Relaxed structures: Fm-3m Pt(100) on R-3m CdCN2(01-12)

12 cells of Pt(100) on 5 of CdCN2(01-12), with [02-1] along [4-3-11]; the film is strained by +0.4% and −0.1% in the plane and −0.1% along its normal. The learned potential PET-MAD placed the film on the substrate, for up to three pairs of terminations. DFT then relaxed up to 6 Å on each side of the interface, with the rest of the substrate held and the rest of the film rigid, and the same atoms of each slab alone.

The interface (C35Cd35N70Pt72), relaxed in r2SCAN+rVV10:
212
Lattice="-7.0657 5.2726 0 -3.5329 -10.5452 0 0 0 43.2" pbc="T T F"
N -5.296 -8.666 6.853
N -8.829 -3.394 6.853
N -5.296 -3.394 6.853
N -1.763 -3.394 6.853
N -5.296 1.879 6.853
C -8.829 -4.569 7.165
C -5.296 -4.569 7.165
C -1.764 -4.569 7.165
C -5.296 0.704 7.165
C -1.764 0.704 7.165
Cd -7.062 -7.275 7.252
Cd -3.53 -7.275 7.252
Cd -7.062 -2.002 7.252
Cd -3.53 -2.002 7.252
Cd -7.062 3.27 7.252
N -8.83 -5.762 7.502
N -5.297 -5.762 7.502
N -8.83 -0.49 7.502
N -5.297 -0.49 7.502
N -1.764 -0.49 7.502
N -7.067 -7.413 9.604
N -3.534 -7.413 9.604
N -7.067 -2.14 9.604
N -3.534 -2.14 9.604
N -7.067 3.132 9.604
Cd -8.833 -5.924 9.941
Cd -5.3 -5.924 9.941
Cd -8.833 -0.651 9.941
Cd -5.3 -0.651 9.941
Cd -1.768 -0.651 9.941
C -3.533 -8.567 10.012
C -7.066 -3.294 10.012
C -3.533 -3.294 10.012
C -7.066 1.979 10.012
C -3.533 1.978 10.012
N -3.532 -9.723 10.419
N -7.065 -4.451 10.419
N -3.532 -4.451 10.419
N -7.065 0.822 10.419
N -3.532 0.822 10.419
N -8.832 -6.237 12.302
N -5.299 -6.237 12.302
N -8.832 -0.964 12.302
N -5.299 -0.964 12.302
N -1.766 -0.964 12.302
Cd -3.533 -10.007 12.777
C -5.299 -7.371 12.777
Cd -7.066 -4.734 12.777
Cd -3.533 -4.734 12.777
C -8.832 -2.098 12.777
C -5.299 -2.098 12.777
C -1.766 -2.098 12.777
Cd -7.066 0.538 12.777
Cd -3.533 0.538 12.777
C -5.299 3.175 12.777
N -5.299 -8.505 13.253
N -8.832 -3.232 13.253
N -5.299 -3.232 13.253
N -1.766 -3.232 13.253
N -5.299 2.04 13.253
N -3.533 -10.325 15.123
N -7.066 -5.053 15.123
N -3.533 -5.053 15.123
N -7.066 0.22 15.123
N -3.533 0.22 15.123
Cd -5.299 -8.823 15.599
C -7.066 -6.187 15.599
C -3.533 -6.187 15.599
Cd -8.832 -3.551 15.599
Cd -5.299 -3.551 15.599
Cd -1.766 -3.551 15.599
C -7.066 -0.915 15.599
C -3.533 -0.914 15.599
Cd -5.299 1.722 15.599
C -7.066 4.358 15.599
N -7.066 -7.321 16.075
N -3.533 -7.321 16.075
N -7.066 -2.049 16.075
N -3.533 -2.049 16.075
N -7.066 3.224 16.075
N -5.299 -9.142 17.944
N -8.832 -3.869 17.944
N -5.299 -3.869 17.944
N -1.766 -3.869 17.944
N -5.299 1.403 17.944
Cd -7.066 -7.64 18.42
Cd -3.533 -7.64 18.42
C -8.832 -5.003 18.42
C -5.299 -5.003 18.42
C -1.766 -5.003 18.42
Cd -7.066 -2.367 18.42
Cd -3.533 -2.367 18.42
C -5.299 0.269 18.42
C -1.766 0.269 18.42
Cd -7.066 2.905 18.42
N -8.832 -6.138 18.896
N -5.299 -6.138 18.896
N -8.832 -0.865 18.896
N -5.299 -0.865 18.896
N -1.766 -0.865 18.896
N -3.537 2.586 20.742
N -3.516 -7.991 20.765
N -7.061 -2.665 20.771
N -3.542 -2.682 20.751
N -7.057 2.567 20.767
Cd -8.866 -6.47 21.234
Cd -5.295 -6.383 21.166
C -7.124 -3.814 21.212
C -3.489 -3.82 21.209
Cd -8.792 -1.157 21.217
Cd -1.754 -1.19 21.18
Cd -5.301 -1.101 21.227
C -3.541 -9.104 21.281
C -7.069 1.465 21.327
C -3.487 1.471 21.25
N -7.174 -4.957 21.652
N -3.442 -4.958 21.673
N -3.566 -10.223 21.801
N -3.446 0.351 21.759
N -7.08 0.372 21.881
N -5.366 -6.795 23.375
N -1.707 -1.663 23.456
N -8.872 -1.483 23.545
N -5.202 -1.447 23.494
N -5.295 3.7 23.587
C -5.242 -2.679 23.674
N -5.3 -3.875 23.797
C -5.299 -7.864 23.939
C -8.941 -2.609 24.022
Cd -7.085 -5.282 24.09
Cd -3.555 -5.281 24.09
Cd -0.037 -0.096 24.148
Cd -3.455 -0.042 24.084
C -5.245 2.592 24.108
C -1.885 -2.534 24.266
Cd -6.976 -0.34 24.419
N -5.229 -8.947 24.548
N -8.968 -3.751 24.482
N -5.217 1.425 24.511
N -2.119 -3.441 25.101
Pt -5.045 0.628 26.448
Pt -5.139 -8.221 26.54
Pt -9.497 -3.862 26.525
Pt -3.509 -2.92 26.602
Pt -7.71 1.411 26.555
Pt -7.752 -7.238 26.726
Pt -4.256 -5.584 26.727
Pt -6.078 -2.046 26.679
Pt -8.681 -1.174 26.697
Pt -2.466 -0.358 26.717
Pt -6.89 4.087 26.712
Pt -6.842 -4.689 26.758
Pt -4.285 -1.104 28.538
Pt -4.218 -9.945 28.586
Pt -3.35 -7.375 28.582
Pt -5.969 -6.516 28.632
Pt -8.66 -5.546 28.648
Pt -2.47 -4.692 28.611
Pt -5.097 -3.774 28.636
Pt -7.785 -2.916 28.637
Pt -1.603 -2.084 28.6
Pt -6.896 -0.249 28.581
Pt -3.366 1.463 28.597
Pt -6.008 2.328 28.586
Pt -3.352 -2.912 30.547
Pt -5.994 -2.023 30.546
Pt -2.483 -0.29 30.539
Pt -7.777 1.47 30.55
Pt -5.108 -8.228 30.567
Pt -7.773 -7.332 30.563
Pt -4.24 -5.575 30.555
Pt -6.87 -4.685 30.555
Pt -9.527 -3.812 30.566
Pt -8.659 -1.166 30.571
Pt -5.134 0.59 30.553
Pt -6.901 4.1 30.561
Pt -4.238 -9.959 32.5
Pt -3.355 -7.322 32.5
Pt -6.005 -6.444 32.5
Pt -8.654 -5.565 32.5
Pt -2.472 -4.686 32.5
Pt -5.121 -3.807 32.5
Pt -7.771 -2.928 32.5
Pt -1.588 -2.05 32.5
Pt -4.238 -1.171 32.5
Pt -6.888 -0.292 32.5
Pt -3.355 1.465 32.5
Pt -6.005 2.344 32.5
Pt -5.12 -8.201 34.457
Pt -7.77 -7.322 34.457
Pt -4.237 -5.564 34.457
Pt -6.887 -4.686 34.457
Pt -9.537 -3.807 34.457
Pt -3.354 -2.928 34.457
Pt -6.004 -2.05 34.457
Pt -8.653 -1.171 34.457
Pt -2.471 -0.292 34.457
Pt -5.12 0.587 34.457
Pt -7.77 1.466 34.457
Pt -6.887 4.102 34.457
Pt -4.237 -9.957 36.366
Pt -3.353 -7.321 36.366
Pt -6.003 -6.442 36.366
Pt -8.653 -5.563 36.366
Pt -2.47 -4.684 36.366
Pt -5.12 -3.806 36.366
Pt -7.769 -2.927 36.366
Pt -1.587 -2.048 36.366
Pt -4.237 -1.169 36.366
Pt -6.886 -0.29 36.366
Pt -3.353 1.467 36.366
Pt -6.003 2.346 36.366

The strained slab of Fm-3m Pt(100) alone (Pt72), relaxed in r2SCAN+rVV10:
72
Lattice="-7.0657 5.2726 0 -3.5329 -10.5452 0 0 0 23.04" pbc="T T F"
Pt -5.109 -8.215 6.693
Pt -7.759 -7.337 6.693
Pt -4.226 -5.579 6.693
Pt -6.876 -4.7 6.693
Pt -9.525 -3.821 6.693
Pt -3.343 -2.943 6.693
Pt -5.992 -2.064 6.693
Pt -8.642 -1.185 6.693
Pt -2.46 -0.306 6.693
Pt -5.109 0.572 6.693
Pt -7.759 1.451 6.693
Pt -6.876 4.088 6.693
Pt -4.226 -9.973 8.604
Pt -3.343 -7.337 8.604
Pt -5.993 -6.458 8.604
Pt -8.642 -5.579 8.604
Pt -2.46 -4.701 8.604
Pt -5.109 -3.822 8.604
Pt -7.759 -2.943 8.604
Pt -1.577 -2.064 8.604
Pt -4.226 -1.186 8.604
Pt -6.876 -0.307 8.604
Pt -3.343 1.451 8.604
Pt -5.993 2.329 8.604
Pt -5.11 -8.217 10.547
Pt -7.76 -7.338 10.546
Pt -4.227 -5.58 10.547
Pt -6.877 -4.701 10.546
Pt -9.527 -3.823 10.546
Pt -3.344 -2.944 10.547
Pt -5.994 -2.065 10.546
Pt -8.643 -1.187 10.546
Pt -2.461 -0.308 10.546
Pt -5.111 0.571 10.546
Pt -7.76 1.45 10.546
Pt -6.877 4.086 10.546
Pt -4.228 -9.975 12.496
Pt -3.344 -7.338 12.496
Pt -5.994 -6.46 12.496
Pt -8.644 -5.581 12.496
Pt -2.461 -4.702 12.496
Pt -5.111 -3.823 12.496
Pt -7.761 -2.945 12.496
Pt -1.578 -2.066 12.496
Pt -4.228 -1.187 12.496
Pt -6.877 -0.308 12.496
Pt -3.344 1.449 12.496
Pt -5.994 2.328 12.496
Pt -5.11 -8.217 14.453
Pt -7.76 -7.338 14.453
Pt -4.227 -5.581 14.453
Pt -6.877 -4.702 14.453
Pt -9.526 -3.823 14.453
Pt -3.344 -2.944 14.453
Pt -5.993 -2.066 14.453
Pt -8.643 -1.187 14.453
Pt -2.46 -0.308 14.453
Pt -5.11 0.571 14.453
Pt -7.76 1.449 14.453
Pt -6.877 4.086 14.453
Pt -4.226 -9.973 16.362
Pt -3.343 -7.337 16.362
Pt -5.992 -6.458 16.362
Pt -8.642 -5.579 16.362
Pt -2.46 -4.7 16.362
Pt -5.109 -3.822 16.362
Pt -7.759 -2.943 16.362
Pt -1.576 -2.064 16.362
Pt -4.226 -1.185 16.362
Pt -6.876 -0.307 16.362
Pt -3.343 1.451 16.362
Pt -5.992 2.33 16.362
